Relaxed point defects in PrTa3O9 (P21/m)

Each is one defect in a periodic cell, named by the atoms that it adds and removes. Nearby atoms may have rearranged, and its site needn't be the most stable one. Unless it was free, the lattice is the bulk crystal's, which may come from another functional.

O in place of one Ta atom (O73Pr8Ta23, charge -5), loosely relaxed in r2SCAN:
104
Lattice="6.131 -7.6936 6.2588 6.131 7.6936 6.2588 -6.9807 -7.6936 6.2392" pbc="T T T"
O 0.362 0.345 1.101
O 2.611 1.912 3.02
Pr -0.544 -1.972 3.246
Ta 3.033 -0.012 3.184
O 1.181 -3.6 3.645
O 1.163 -0.299 3.563
O -3.347 -4.01 5.101
O 3.214 -3.959 5.129
O -0.796 -3.592 5.116
O 3.234 0.064 5.114
O 3.243 3.854 5.121
O 1.032 -5.766 5.331
O 1.345 1.986 5.609
Ta 1.16 -3.808 5.819
O 1.266 -1.938 5.782
Ta 0.951 0.014 5.914
Ta -2.03 -7.699 6.679
Ta 4.488 -7.697 6.691
O 4.471 -5.762 6.743
Ta -1.991 -3.818 6.662
Ta 4.554 -3.838 6.706
Ta 4.539 -0.001 6.688
O 4.396 1.939 6.698
Ta 4.534 3.844 6.678
O -2.053 -5.798 6.864
O 4.676 5.759 7.232
O -0.049 -7.429 7.333
O -0.01 -4.179 7.332
O -1.829 -2.126 7.292
O 4.744 -1.928 7.252
O 6.427 0.418 7.317
O -4.086 -7.778 7.384
O 2.468 -7.83 7.396
O 6.508 -4.14 7.352
O 2.514 -3.698 7.394
O 2.582 -0.203 7.391
O 6.494 3.537 7.359
O 0.123 0.143 7.51
O 4.484 -7.479 8.84
O -2.058 -7.48 8.889
O 4.509 -4.101 8.875
O 4.509 0.257 8.914
O 4.492 3.562 8.866
O -2.055 -4.166 8.968
Pr -0.312 -5.808 9.093
O 2.184 -5.762 9.145
Pr 6.244 -5.807 9.209
O 2.202 1.912 9.167
Pr 6.253 1.903 9.234
O 8.727 1.94 9.226
Ta 2.612 -0.007 9.345
Ta 2.613 -11.541 9.386
Ta -3.909 -3.852 9.365
Ta 2.623 -3.865 9.382
Ta 9.194 3.826 9.385
O -3.539 -9.632 9.505
Pr -0.989 -9.627 9.522
Ta 2.636 -7.684 9.516
Pr -1.015 -1.856 9.466
O 3.052 -9.631 9.599
O 3.067 -1.938 9.592
Pr 5.591 -1.923 9.671
O 0.719 -7.984 9.818
O 0.747 -11.327 9.906
O 0.75 -3.569 9.872
O 7.306 -3.648 9.923
O 7.305 -0.213 9.937
O 0.761 -0.257 9.96
O 2.607 -7.376 11.341
O 5.448 -6.881 11.261
O -1.249 -11.2 11.428
O 5.251 -8.305 11.425
O -1.243 -8.074 11.419
O 2.756 -4.063 11.358
O 5.324 -3.683 11.394
O -1.228 -3.465 11.428
O 5.3 -0.275 11.409
O 2.786 0.148 11.366
O 9.324 0.087 11.399
O 0.457 -5.752 11.509
O 0.557 -13.469 11.573
O 7.319 -1.905 11.941
O 0.818 -9.631 11.982
Ta 0.718 -11.551 12.065
Ta 0.736 -7.693 12.066
Ta 0.699 -3.85 12.053
Ta 7.276 -3.831 12.115
O 0.875 -1.941 12.061
Ta 0.709 -0.006 12.092
Ta 7.319 0.004 12.078
Ta 4.095 -3.948 12.939
O 4.222 -5.678 13.281
O 4.229 -1.901 13.442
O 2.046 -11.485 13.635
O 2.043 -3.774 13.633
O 1.812 -7.843 13.695
O 6.103 -3.899 13.665
O 8.634 -3.648 13.667
Pr 5.767 -5.804 15.223
O 4.079 -4.049 15.215
Ta 2.247 -7.691 15.507
O 4.067 -7.358 15.49
O 2.588 -9.627 15.732
O 4.903 -8.134 17.762

O in place of one Ta atom (O73Pr8Ta23, charge -2, atomic moments summing to 0.9 μB), loosely relaxed in r2SCAN:
104
Lattice="6.131 -7.6936 6.2588 6.131 7.6936 6.2588 -6.9807 -7.6936 6.2392" pbc="T T T"
O 0.386 0.336 1.121
O 2.599 1.912 2.937
Pr -0.585 -1.913 3.406
O 1.162 -3.578 3.614
O 1.15 -0.225 3.708
O -3.374 -3.955 5.13
O 3.206 -3.914 5.109
O -0.822 -3.626 5.126
O 3.269 0.137 5.058
O 3.2 3.788 5.139
O 1.054 -5.737 5.346
O 1.019 -1.863 5.73
Ta 1.135 -3.826 5.826
Ta 1.405 0.023 5.891
Ta -2.043 -7.604 6.567
Ta 4.522 -7.705 6.712
Ta 4.558 -3.851 6.695
Ta -2.011 -3.764 6.695
Ta 4.681 0.007 6.677
O 4.372 1.919 6.726
Ta 4.541 3.841 6.708
O -2.106 -5.779 6.783
O 4.451 -5.769 6.771
O 4.904 -1.969 7.204
O 2.803 -0.51 7.24
O -4.06 -7.823 7.34
O -0.073 -7.406 7.282
O -0.013 -4.195 7.332
O -1.739 -2.061 7.257
O 6.494 3.458 7.345
O 4.7 5.754 7.274
O 2.489 -7.842 7.385
O 6.523 -4.204 7.351
O 2.5 -3.629 7.36
O 6.492 0.419 7.353
O 0.744 0.442 7.661
O -2.073 -7.49 8.857
O 4.506 -7.464 8.917
O -2.062 -4.154 8.919
O 4.489 -4.082 8.869
O 4.444 0.241 8.855
O 4.509 3.615 8.863
Pr -0.322 -5.819 9.107
O 2.171 -5.746 9.117
Ta 2.46 0.003 9.147
Pr 6.223 -5.768 9.218
O 8.715 1.928 9.246
Ta -3.952 -7.701 9.299
O 2.286 1.925 9.257
Pr 6.196 1.886 9.264
Ta 2.638 -11.507 9.405
Ta 2.606 -7.657 9.434
Ta 2.606 -3.823 9.369
Ta 9.192 -3.848 9.39
Ta 9.146 3.802 9.378
O -3.546 -9.636 9.462
Pr -1.034 -1.901 9.535
O 2.984 -1.916 9.533
Pr -1.004 -9.63 9.593
O 3.085 -9.611 9.623
Pr 5.544 -1.884 9.618
O 0.721 -8.01 9.763
O 0.752 -11.302 9.856
O 0.732 -3.603 9.9
O 7.305 -3.605 9.923
O 0.712 -0.287 10.012
O 7.328 -0.238 9.96
O 2.605 -7.422 11.298
O 5.306 -0.219 11.349
O 2.756 0.094 11.296
O -1.245 -11.312 11.378
O -1.192 -8.029 11.383
O 2.798 -4.043 11.359
O 5.307 -3.593 11.395
O -1.26 -3.496 11.441
O 9.34 0.077 11.405
O 0.491 -5.786 11.5
O 0.581 -13.475 11.562
O 5.363 -7.508 11.571
O 7.283 -5.756 11.622
O 0.763 -9.64 11.951
O 7.268 -1.929 12.046
Ta 0.722 -11.559 12.08
Ta 0.796 -7.711 12.067
Ta 0.687 -3.889 12.056
Ta 7.285 -3.843 12.077
O 0.837 -1.974 12.096
Ta 0.72 -0.048 12.071
Ta 7.337 -0.007 12.058
O 4.582 -7.254 12.701
O 4.198 -5.99 12.793
Ta 4.116 -3.769 12.932
O 4.229 -1.957 13.34
O 2.047 -11.404 13.65
O 6.026 -4.211 13.571
O 2.072 -3.84 13.601
O 1.878 -7.882 13.691
O 8.58 -3.706 13.673
O 4.059 -4.129 15.032
O 4.095 -7.337 15.379
Ta 2.272 -7.701 15.516
Pr 5.824 -5.772 15.472
O 2.63 -9.633 15.774
O 4.89 -8.108 17.756

O in place of one Ta atom (O73Pr8Ta23, charge -4, atomic moments summing to 0.9 μB), loosely relaxed in r2SCAN:
104
Lattice="6.131 -7.6936 6.2588 6.131 7.6936 6.2588 -6.9807 -7.6936 6.2392" pbc="T T T"
O 0.363 0.324 1.127
O 2.595 1.913 2.997
Pr -0.556 -1.981 3.23
Ta 3.014 -0.01 3.174
O 1.175 -3.597 3.637
O 1.12 -0.231 3.679
O -3.344 -4.014 5.099
O 3.215 -3.969 5.117
O -0.795 -3.563 5.115
O 3.251 0.076 5.111
O 3.239 3.836 5.116
O 1.025 -5.764 5.328
O 1.303 1.973 5.563
Ta 1.158 -3.821 5.812
O 1.277 -1.932 5.77
Ta 1.096 0.006 5.968
Ta -2.023 -7.697 6.688
Ta 4.485 -7.697 6.696
Ta -1.992 -3.814 6.664
Ta 4.548 -3.838 6.695
Ta 4.572 -0.001 6.685
O 4.408 1.939 6.706
Ta 4.539 3.842 6.672
O 4.478 -5.766 6.766
O -2.061 -5.799 6.856
O 4.745 -1.931 7.242
O 4.682 5.759 7.237
O -0.052 -7.427 7.338
O -0.012 -4.187 7.323
O -1.822 -2.112 7.275
O 6.44 0.412 7.321
O -4.094 -7.789 7.389
O 2.471 -7.836 7.396
O 6.508 -4.153 7.353
O 2.51 -3.697 7.38
O 2.605 -0.186 7.383
O 6.497 3.543 7.355
O 0.164 0.139 7.511
O -2.079 -7.477 8.901
O 4.49 -7.476 8.876
O 4.503 -4.089 8.868
O 4.508 0.252 8.916
O 4.499 3.571 8.866
O -2.055 -4.159 8.951
Pr -0.32 -5.806 9.103
O 2.178 -5.763 9.138
Pr 6.235 -5.764 9.18
O 2.205 1.911 9.165
Pr 6.252 1.902 9.224
O 8.718 1.939 9.221
Ta 2.614 -11.547 9.383
Ta -3.908 -3.85 9.359
Ta 2.611 -3.869 9.373
Ta 2.618 -0.009 9.384
O -3.575 -9.628 9.496
Pr -1 -9.633 9.525
Ta 2.619 -7.692 9.498
Pr -1.016 -1.85 9.46
O 3.065 -9.634 9.599
O 3.053 -1.933 9.574
Pr 5.59 -1.917 9.665
O 0.713 -7.994 9.815
O 0.75 -11.325 9.905
O 0.745 -3.57 9.865
O 7.307 -3.641 9.918
O 7.305 -0.212 9.942
O 0.756 -0.248 9.964
O 2.612 -7.386 11.33
O 2.763 -4.052 11.345
O -1.248 -11.211 11.423
O -1.231 -8.07 11.415
O 5.324 -6.937 11.394
O 5.323 -3.671 11.387
O -1.23 -3.468 11.421
O 5.299 -0.28 11.417
O 2.789 0.148 11.371
O 9.323 0.091 11.403
O 5.218 -8.286 11.524
O 0.465 -5.755 11.509
O 0.559 -13.475 11.581
O 7.322 -1.906 11.944
O 0.816 -9.634 11.984
Ta 0.7 -3.85 12.048
Ta 0.724 -11.551 12.063
Ta 0.75 -7.695 12.066
Ta 7.285 -3.822 12.109
O 0.873 -1.94 12.053
Ta 0.699 -0.008 12.099
Ta 7.315 0.004 12.076
Ta 4.102 -3.94 12.926
O 4.271 -5.701 13.211
O 4.227 -1.912 13.441
O 2.048 -11.477 13.63
O 2.051 -3.787 13.618
O 1.824 -7.843 13.693
O 6.114 -3.9 13.656
O 8.64 -3.659 13.659
Pr 5.773 -5.802 15.223
O 4.073 -4.062 15.181
Ta 2.247 -7.694 15.508
O 4.065 -7.346 15.483
Ta 2.206 -3.878 15.61
O 2.592 -9.627 15.734
O 4.898 -8.124 17.768

Pr in place of one O atom (O71Pr9Ta24, charge +1), loosely relaxed in r2SCAN:
104
Lattice="6.131 -7.6936 6.2588 6.131 7.6936 6.2588 -6.9807 -7.6936 6.2392" pbc="T T T"
O 0.407 0.309 1.083
O 2.706 1.912 3.055
Pr -0.505 -1.944 3.325
Ta 3.183 3.818 3.263
O 1.196 -3.648 3.63
O 1.203 -0.233 3.614
O -3.355 -4.013 5.104
O 3.222 -3.968 5.109
O 3.216 0.119 5.124
O -0.816 -3.519 5.152
O 3.196 3.673 5.218
O 1.032 -5.781 5.321
O 1.253 -1.934 5.692
Ta 1.166 -3.852 5.793
Ta 1.176 -0.019 5.782
Ta -2.027 -7.68 6.662
O -2.053 -5.766 6.741
Ta -2.012 -3.857 6.652
Ta 4.558 -3.843 6.667
Ta 4.541 -0.03 6.671
Ta 4.572 3.826 6.721
Ta 4.561 -7.695 6.773
O 4.498 -5.76 6.778
O 4.571 1.89 6.775
O 4.718 -1.935 7.204
O 4.713 5.76 7.214
O -0.064 -7.404 7.337
O -0.044 -4.079 7.32
O 6.524 -4.066 7.328
O 6.574 0.169 7.31
O -0.023 0.27 7.299
O -4.072 -7.81 7.359
O 2.491 -3.728 7.37
O 2.5 -0.141 7.368
O 6.544 3.567 7.353
O 2.455 -7.81 7.485
O -2.032 -7.452 8.82
O -1.996 -4.047 8.802
O 4.557 -7.445 8.88
O 4.519 -4.077 8.873
O 4.53 0.218 8.856
O 4.552 3.57 8.87
Pr -0.286 -5.753 9.08
Pr 6.328 1.85 9.119
O 2.243 -5.769 9.243
Pr 6.296 -5.722 9.157
O 2.247 1.92 9.191
O 8.839 1.958 9.175
Ta -3.899 -11.469 9.359
Ta -3.902 -7.669 9.355
Ta 2.68 -7.721 9.409
Ta 2.632 -3.873 9.352
Ta 2.642 0.003 9.356
Ta 2.683 3.838 9.378
Pr -0.951 -9.63 9.512
O -3.454 -9.602 9.557
O 3.112 -9.624 9.611
Pr -0.92 -1.919 9.605
O 3.03 -1.921 9.554
Pr 5.464 -1.934 9.739
Ta 9.487 0.242 9.696
O 0.782 -11.322 9.842
O 0.767 -7.931 9.791
O 0.758 -3.612 9.871
O 7.364 -3.562 9.908
O 7.459 -0.271 9.903
O 0.758 -0.208 9.868
O -1.234 -11.262 11.362
O -1.267 -8.036 11.353
O 5.328 -8.039 11.382
O 2.75 -7.494 11.403
O 2.765 -3.937 11.37
O 5.31 -3.612 11.404
O -1.26 -3.547 11.409
O 5.318 -0.245 11.392
O 2.776 0.135 11.358
O 0.557 -13.478 11.518
O 0.55 -5.699 11.538
O 7.13 -5.778 11.567
O 9.276 -0.002 11.604
O 0.862 -9.623 11.861
Ta 0.672 -7.592 11.856
O 0.736 -1.89 11.922
Ta 0.727 -11.582 11.983
Ta 7.287 -3.858 12.097
Ta 0.731 -3.798 12.063
O 7.277 -1.94 12.054
Ta 0.723 0.019 12.05
Ta 7.271 -0.023 12.111
Ta 4.15 -7.651 12.885
Ta 4.101 -3.845 12.922
O 4.013 -5.753 12.989
O 3.895 -9.594 13.349
O 4.268 -1.914 13.392
O 2.046 -11.607 13.646
O 6.08 -4.144 13.593
O 2.053 -3.649 13.63
O 8.623 -3.706 13.677
Pr 1.266 -9.389 14.139
O 4.138 -7.447 14.982
O 4.093 -4.083 15.081
Pr 5.87 -5.755 15.366
O 2.812 -9.592 15.991
O 4.825 -7.923 17.639

Pr in place of one O atom (O71Pr9Ta24, charge +3), loosely relaxed in r2SCAN:
104
Lattice="6.131 -7.6936 6.2588 6.131 7.6936 6.2588 -6.9807 -7.6936 6.2392" pbc="T T T"
O 0.417 0.306 1.071
Ta 2.905 -0.107 2.999
O 2.779 1.902 3.005
Pr -0.56 -1.969 3.341
O 1.122 -0.199 3.65
O 1.196 -3.678 3.657
O -3.368 -4.05 5.077
O 3.2 -3.926 5.133
O -0.815 -3.647 5.088
O 3.239 0.188 5.081
O 3.258 3.632 5.078
O 1.27 -1.874 5.623
O 1.014 -5.775 5.819
Ta 1.176 -3.752 5.779
Ta 1.113 0.034 5.819
Ta -2.023 -7.724 6.569
Ta -2.031 -3.831 6.614
Ta 4.543 -7.679 6.68
Ta 4.532 -3.87 6.664
O 4.556 1.905 6.729
O -1.796 -5.789 6.761
O 4.474 -5.779 6.772
Ta 4.481 -0.099 6.76
Ta 4.498 3.93 6.764
O -2.025 -1.933 7.097
O 4.656 -1.96 7.189
O 4.666 5.788 7.197
O -3.994 -7.762 7.334
O -0.105 -7.845 7.347
O 6.505 -4.158 7.305
O -0.082 -3.675 7.327
O -0.054 0.283 7.335
O 2.436 -7.79 7.432
O 2.442 -3.758 7.425
O 2.465 -0.156 7.359
O 6.467 0.169 7.367
O 6.476 3.637 7.368
Pr 0.224 -5.752 8.312
O 4.545 -7.511 8.838
O -2.036 -4.175 8.81
O 4.548 -4.036 8.835
O 4.475 0.258 8.834
O 4.478 3.579 8.834
Pr 6.188 -5.76 9.133
O 2.168 1.918 9.148
Pr 6.237 1.917 9.086
O 2.444 -5.769 9.288
O 8.86 1.924 9.318
Ta 2.683 -7.727 9.43
Ta 2.696 -3.808 9.43
Ta 2.59 0.008 9.368
O -3.457 -9.591 9.508
Pr -0.949 -9.519 9.466
Pr -0.941 -2.009 9.477
O 3.072 -9.648 9.588
O 3.094 -1.896 9.591
Pr 5.608 -1.891 9.564
O 0.726 -11.284 9.844
O 0.764 -7.826 9.861
O 0.783 -3.695 9.875
O 7.303 -3.639 9.853
O 0.729 -0.271 9.857
O 7.334 -0.163 9.923
Pr -2.015 -5.795 10.64
O 5.344 -0.245 11.325
O 2.754 0.207 11.324
O -1.266 -11.215 11.374
O -1.283 -7.99 11.395
O 5.291 -8.014 11.423
O 2.749 -7.566 11.41
O 2.767 -3.978 11.408
O -1.266 -3.555 11.409
O 5.32 -3.544 11.399
O 9.339 0.072 11.406
O 0.532 -13.466 11.507
O 7.116 -5.774 11.525
O 0.407 -5.775 11.599
O 0.786 -9.609 11.936
O 7.421 -1.979 11.892
Ta 0.664 -11.545 12.002
O 0.812 -1.929 11.983
Ta 0.684 -0.004 12.012
Ta 0.717 -7.707 12.069
Ta 7.269 -3.883 12.064
Ta 0.723 -3.845 12.068
Ta 7.306 -0.1 12.054
Ta 4.095 -7.687 12.935
Ta 4.122 -3.851 12.922
O 4.046 -5.772 13.034
O 4.137 -1.928 13.362
O 2.036 -11.449 13.57
O 6.093 -4.143 13.577
O 8.612 -3.713 13.614
O 2.008 -7.768 13.667
O 2.015 -3.778 13.66
O 4.106 -7.509 15.095
O 4.111 -4.043 15.087
Pr 5.786 -5.774 15.395
Ta 2.127 -11.471 15.495
Ta 2.246 -7.687 15.632
Ta 2.25 -3.861 15.614
Ta 8.72 -3.865 15.636
O 2.641 -9.638 15.784
O 4.884 -8.022 17.656

Pr in place of one O atom (O71Pr9Ta24, charge +5), loosely relaxed in r2SCAN:
104
Lattice="6.131 -7.6936 6.2588 6.131 7.6936 6.2588 -6.9807 -7.6936 6.2392" pbc="T T T"
O 0.376 0.211 0.92
O 2.698 1.884 2.938
Pr -0.46 -1.979 3.291
Ta 3.16 3.664 3.318
O 1.218 -3.694 3.604
O 1.213 -0.211 3.551
O -3.39 -4.064 5.127
O 3.201 -3.995 5.135
O -0.834 -3.507 5.124
O 3.167 0.159 5.111
O 3.204 3.555 5.216
O 0.862 -5.749 5.324
O 1.214 -1.906 5.634
Ta 1.193 0.008 5.736
Ta 1.148 -3.851 5.785
Ta -2.013 -3.845 6.616
Ta -2 -7.676 6.66
Ta 4.552 -3.849 6.66
Ta 4.43 -0.029 6.685
Ta 4.597 3.821 6.713
Ta 4.532 -7.683 6.814
O -2 -5.76 6.779
O 4.656 1.854 6.769
O 4.609 -5.745 6.95
O 4.72 -1.927 7.154
O 4.703 5.771 7.156
O -4.028 -7.833 7.338
O -0.062 -3.98 7.326
O 6.539 -4.028 7.319
O 2.492 -0.141 7.348
O 6.79 0.14 7.334
O 0.024 0.261 7.323
O 6.549 3.566 7.334
O -0.054 -7.451 7.379
O 2.473 -3.792 7.391
O 2.444 -8.037 7.565
O -2.03 -7.45 8.824
O -2.033 -4.037 8.797
O 4.54 0.207 8.807
O 4.574 -7.487 8.888
O 4.549 -4.025 8.889
O 4.565 3.564 8.853
Pr -0.3 -5.689 8.989
Pr 6.29 -5.728 9.078
Pr 6.354 1.849 9.137
O 2.253 1.914 9.193
Ta 2.652 -0.014 9.349
O 8.974 1.841 9.337
Ta -3.869 -7.789 9.365
Ta 2.691 -7.783 9.359
O 2.368 -5.832 9.392
Ta 2.669 -3.878 9.361
Ta 2.702 3.819 9.384
Pr -0.949 -9.684 9.477
Pr -0.898 -1.958 9.536
O 3.037 -1.913 9.541
O -3.452 -9.656 9.56
Pr 5.545 -1.939 9.639
O 0.789 -11.326 9.847
O 3.158 -9.627 9.773
O 0.78 -7.928 9.832
O 7.435 -3.514 9.814
O 0.779 -3.616 9.861
O 7.66 -0.314 9.896
O 0.759 -0.196 9.935
Ta 9.603 0.116 10.075
O -1.267 -11.364 11.318
O -1.391 -8.011 11.324
O 5.325 -7.948 11.301
O 2.84 0.164 11.347
O 0.402 -5.665 11.444
O 2.744 -3.881 11.388
O -1.281 -3.539 11.388
O 5.355 -3.523 11.404
O 5.356 -0.247 11.36
O 0.519 -13.506 11.537
O 7.113 -5.752 11.541
Ta 0.429 -7.508 11.753
O 0.671 -9.639 11.933
O 0.591 -1.855 11.894
O 9.124 0.582 11.851
Ta 0.69 -11.584 11.978
Ta 0.727 -3.757 12.048
O 7.386 -1.909 12.013
Ta 0.877 0.026 12.05
O 2.413 -7.681 12.094
Ta 7.274 -3.845 12.121
Ta 7.193 -0.019 12.141
Ta 4.309 -7.608 12.836
O 4.116 -5.735 12.828
Ta 4.108 -3.816 12.896
O 4.02 -9.566 13.343
O 4.274 -1.896 13.387
O 6.103 -4.124 13.603
O 2.039 -3.71 13.641
O 2.048 -11.404 13.654
O 8.645 -3.678 13.683
Pr 1.648 -9.167 13.973
O 3.901 -7.489 14.848
O 4.108 -4.097 15.013
Pr 5.857 -5.747 15.395
Ta 2.248 -3.91 15.627
O 2.77 -9.603 16.011
O 4.338 -7.855 17.4

Pr in place of one O atom (O71Pr9Ta24, charge -1), loosely relaxed in r2SCAN:
104
Lattice="6.131 -7.6936 6.2588 6.131 7.6936 6.2588 -6.9807 -7.6936 6.2392" pbc="T T T"
O 0.395 0.3 1.071
O 2.602 1.923 2.91
Ta 2.995 -0.114 3.087
Pr -0.57 -1.937 3.348
O 1.168 -3.626 3.664
O 1.131 -0.233 3.68
O -3.344 -3.972 5.091
O 3.238 -4.043 5.101
O 3.275 -0.423 5.127
O 0.969 -5.771 5.239
O -0.835 -3.544 5.177
Pr 3.14 1.924 5.207
Ta 1.134 -3.906 5.829
O 1.288 -2.037 5.75
Ta 1.062 -0.172 5.859
Ta -2.029 -7.688 6.679
Ta 4.557 -7.672 6.668
Ta -2.029 -3.854 6.68
Ta 4.557 -3.869 6.668
Ta 4.628 -0.096 6.729
Ta 4.628 3.941 6.73
O -2.108 -5.771 6.759
O 4.493 -5.77 6.808
O 4.713 1.923 6.898
O 4.677 -1.988 7.239
O -1.849 -1.923 7.194
O 4.677 5.834 7.239
O -4.076 -7.832 7.318
O 6.526 -4.146 7.331
O 2.493 -7.745 7.372
O -0.064 -7.353 7.355
O -0.064 -4.188 7.356
O 2.493 -3.796 7.372
O 2.497 -0.032 7.375
O 6.582 0.136 7.398
O -0.069 0.296 7.354
O 6.582 3.711 7.399
O -2.088 -7.465 8.872
O 4.516 -7.45 8.88
O -2.088 -4.078 8.873
O 4.515 -4.091 8.88
O 4.527 0.199 8.89
O 4.527 3.647 8.89
Pr 6.232 -5.771 9.115
Pr 6.238 1.923 9.091
O 8.694 1.923 9.109
Pr -0.337 -5.771 9.186
O 2.19 -5.771 9.233
O 2.232 1.923 9.24
Ta 9.126 -3.733 9.346
O -3.539 -9.706 9.38
Ta 2.631 -7.688 9.355
Ta 2.631 -3.854 9.355
Ta 2.628 0.002 9.351
Ta 9.167 0.038 9.396
Ta 9.167 3.809 9.396
O 3.026 -9.611 9.512
O 3.026 -1.93 9.512
Pr -1.008 -9.61 9.59
Pr -1.008 -1.932 9.59
Pr 5.561 -1.911 9.606
O 0.752 -11.292 9.866
O 0.756 -7.938 9.871
O 0.756 -3.603 9.871
O 7.261 -3.615 9.939
O 0.752 -0.249 9.867
O 7.299 -0.222 9.923
O -1.243 -11.226 11.396
O 5.283 -8.033 11.43
O -1.195 -7.926 11.406
O 2.792 -7.567 11.353
O 2.792 -3.974 11.353
O -1.196 -3.616 11.406
O 5.282 -3.507 11.43
O 9.406 -3.424 11.386
O 5.296 -0.304 11.435
O 2.786 0.125 11.35
O 9.369 0.195 11.36
O 0.567 -13.464 11.539
O 0.59 -5.771 11.626
Ta 0.744 -11.538 12.039
O 0.798 -9.621 11.952
O 0.798 -1.921 11.953
O 7.418 -1.81 12.011
Ta 0.743 -0.003 12.039
Ta 0.769 -7.705 12.063
Ta 0.769 -3.836 12.063
Ta 7.192 -3.676 12.117
Ta 7.265 0.059 12.088
Ta 4.084 -7.689 12.954
O 4.073 -5.77 12.985
Ta 4.084 -3.852 12.955
O 4.281 -1.924 13.454
O 2.056 -11.403 13.576
O 2.096 -7.796 13.6
O 6.062 -4.143 13.613
O 8.629 -3.815 13.634
O 2.096 -3.747 13.601
O 4.075 -7.414 15.124
O 4.075 -4.126 15.124
Pr 5.825 -5.77 15.403
O 2.593 -9.528 15.638
Ta 8.759 -3.85 15.61
O 4.887 -8.011 17.655

Pr in place of one O atom (O71Pr9Ta24, charge +4, atomic moments summing to 0.5 μB), loosely relaxed in r2SCAN:
104
Lattice="6.131 -7.6936 6.2588 6.131 7.6936 6.2588 -6.9807 -7.6936 6.2392" pbc="T T T"
O 0.416 0.322 1.067
Ta 2.868 -0.092 3.045
O 2.856 1.883 3.008
Pr -0.58 -1.993 3.34
O 1.098 -0.227 3.594
O 1.2 -3.667 3.651
O -3.366 -4.066 5.082
O 3.187 -3.912 5.144
O -0.821 -3.693 5.084
O 3.237 0.19 5.062
O 3.259 3.63 5.072
O 1.254 -1.865 5.611
O 1.008 -5.775 5.796
Ta 1.167 -3.739 5.765
Ta 1.087 0.04 5.832
Ta -2.018 -7.735 6.53
Ta -2.033 -3.849 6.629
Ta 4.543 -7.681 6.675
Ta 4.522 -3.875 6.661
Ta 4.472 -0.093 6.744
O 4.578 1.913 6.674
O 4.466 -5.78 6.799
Ta 4.484 3.928 6.759
O -1.821 -5.818 6.86
O -2.033 -1.942 7.078
O 4.628 -1.956 7.154
O 4.648 5.789 7.185
O -0.144 -7.816 7.346
O 6.499 -4.154 7.308
O -0.098 -3.671 7.319
O 2.458 -0.149 7.347
O -0.06 0.281 7.345
O -3.98 -7.782 7.355
O 2.397 -3.828 7.45
O 6.456 0.137 7.363
O 6.471 3.657 7.381
O 2.392 -7.733 7.45
Pr 0.424 -5.729 8.227
O 4.545 -7.544 8.824
O -2.046 -4.127 8.826
O 4.549 -4.003 8.815
O 4.469 0.273 8.805
O 4.468 3.563 8.821
Pr 6.145 -5.754 9.12
O 2.159 1.913 9.142
Pr 6.243 1.918 9.078
O 8.872 1.94 9.325
Ta -3.873 -11.528 9.363
O 2.536 -5.768 9.372
Ta 2.586 0.01 9.355
O -3.423 -9.569 9.524
Pr -0.907 -9.565 9.502
Ta 2.697 -7.741 9.454
Ta 2.713 -3.79 9.471
Pr -0.936 -2.012 9.486
Pr 5.623 -1.885 9.529
O 3.063 -9.662 9.59
O 3.112 -1.885 9.595
O 0.724 -11.299 9.843
O 0.761 -7.784 9.848
O 0.792 -3.719 9.874
O 7.301 -3.662 9.852
O 0.736 -0.272 9.858
O 7.332 -0.154 9.929
Pr -1.932 -5.767 10.6
O 5.326 -0.239 11.297
O 2.756 0.216 11.318
O -1.27 -11.244 11.369
O -1.289 -7.959 11.366
O 5.288 -7.996 11.418
O 2.74 -7.604 11.426
O 2.766 -3.947 11.433
O -1.265 -3.57 11.413
O 5.319 -3.547 11.397
O 9.325 0.067 11.418
O 0.538 -13.467 11.512
O 7.116 -5.788 11.501
O 0.431 -5.772 11.643
O 0.757 -9.612 11.9
O 7.4 -1.984 11.898
Ta 0.666 -11.555 12.012
O 0.797 -1.926 11.971
Ta 7.3 -0.113 12.043
Ta 0.69 0 12.025
Ta 0.714 -7.709 12.072
Ta 7.268 -3.9 12.058
Ta 0.723 -3.837 12.091
Ta 4.085 -7.692 12.942
Ta 4.131 -3.852 12.933
O 4.027 -5.774 13.031
O 4.158 -1.919 13.375
O 2.026 -11.451 13.577
O 6.096 -4.172 13.572
O 8.606 -3.718 13.612
O 1.998 -7.77 13.677
O 2.016 -3.751 13.677
O 4.104 -7.519 15.093
O 4.117 -4.037 15.086
Pr 5.776 -5.781 15.413
Ta 2.135 -11.45 15.505
Ta 2.246 -7.666 15.634
Ta 8.718 -3.884 15.64
O 2.623 -9.625 15.788
O 4.883 -8.008 17.653
